Relaxed surfaces of Mg3Ca2Rb2C6O18 (R-3)

Miller indices refer to the conventional cell with roughly a = 4.9 Å, c = 52.9 Å. A slab's termination, or an adsorbate's site, needn't be the most stable one. Unless it was free, the lattice is the bulk crystal's, which may come from another functional.

A (0001) slab (6 C, 2 Ca, 3 Mg, 18 O and 2 Rb atoms), relaxed in r2SCAN+rVV10:
31
Lattice="4.9275 0 0 -2.4638 4.2674 0 0 0 31.1661" pbc="T T F"
Rb 0 0 7.931
O -1.05 2.114 9.169
O 1.158 2.301 9.169
C 0 2.845 9.212
O -0.108 4.12 9.169
Mg 2.464 1.422 10.453
C 0 0 11.639
O 3.649 0.153 11.65
O 0.772 1.03 11.65
O 2.97 3.084 11.65
Ca 0 2.845 13.019
O 1.69 0.392 14.393
O 3.743 1.268 14.393
C 2.464 1.422 14.408
O 1.958 2.608 14.393
Mg 0 0 15.583
O 0.506 1.66 16.773
C 0 2.845 16.758
O -1.279 3 16.773
O 0.774 3.875 16.773
Ca 2.464 1.422 18.147
C 0 0 19.528
O -0.506 1.184 19.516
O 1.692 3.237 19.516
O -1.185 4.114 19.516
Mg 0 2.845 20.713
O 2.572 0.147 21.998
C 2.464 1.422 21.954
O 1.306 1.966 21.998
O 3.514 2.153 21.998
Rb 0 0 23.235

A (0001) slab (12 C, 4 Ca, 6 Mg, 36 O and 4 Rb atoms), relaxed in r2SCAN+rVV10 with the first 32 atoms held:
62
Lattice="4.9275 0 0 -2.4638 4.2674 0 0 0 47.9291" pbc="T T F"
Mg 0 0 15.583
O 0.503 1.667 16.773
C 0 2.845 16.758
O -1.272 2.998 16.773
O 0.769 3.87 16.773
Ca 2.464 1.422 18.147
C 0 0 19.528
O -0.504 1.177 19.516
O 1.697 3.242 19.516
O -1.193 4.116 19.516
Mg 0 2.845 20.706
O 2.548 0.152 21.997
C 2.464 1.422 21.959
O 1.322 1.985 21.997
O 3.522 2.13 21.997
Rb 0 0 23.216
Rb 0 2.845 24.713
O 1.406 0.715 25.932
O 3.606 0.86 25.932
O 2.38 2.693 25.932
C 2.464 1.422 25.97
Mg 0 0 27.223
O 0.504 1.668 28.413
C 0 2.845 28.401
O -1.271 2.997 28.413
O 0.767 3.87 28.413
Ca 2.464 1.422 29.782
C 0 0 31.171
O -0.503 1.178 31.156
O 1.695 3.242 31.156
O -1.192 4.114 31.156
Mg 0 2.845 32.346
Rb 0 0 7.931
O -1.05 2.114 9.169
O 1.158 2.301 9.169
C 0 2.845 9.212
O -0.108 4.12 9.169
Mg 2.464 1.422 10.453
C 0 0 11.639
O 3.649 0.153 11.65
O 0.772 1.03 11.65
O 2.97 3.084 11.65
Ca 0 2.845 13.019
O 1.69 0.392 14.393
O 3.743 1.268 14.393
C 2.464 1.422 14.408
O 1.958 2.608 14.393
O 2.969 0.237 33.536
C 2.464 1.422 33.521
O 1.184 1.577 33.536
O 3.237 2.453 33.536
Ca 0 0 34.91
O -0.772 1.814 36.279
O 1.278 2.692 36.279
C 0 2.845 36.291
O -0.506 4.029 36.279
Mg 2.464 1.422 37.476
C 0 0 38.717
O 3.769 0.544 38.761
O 1.05 0.731 38.761
O 2.572 2.992 38.761
Rb 0 2.845 39.998
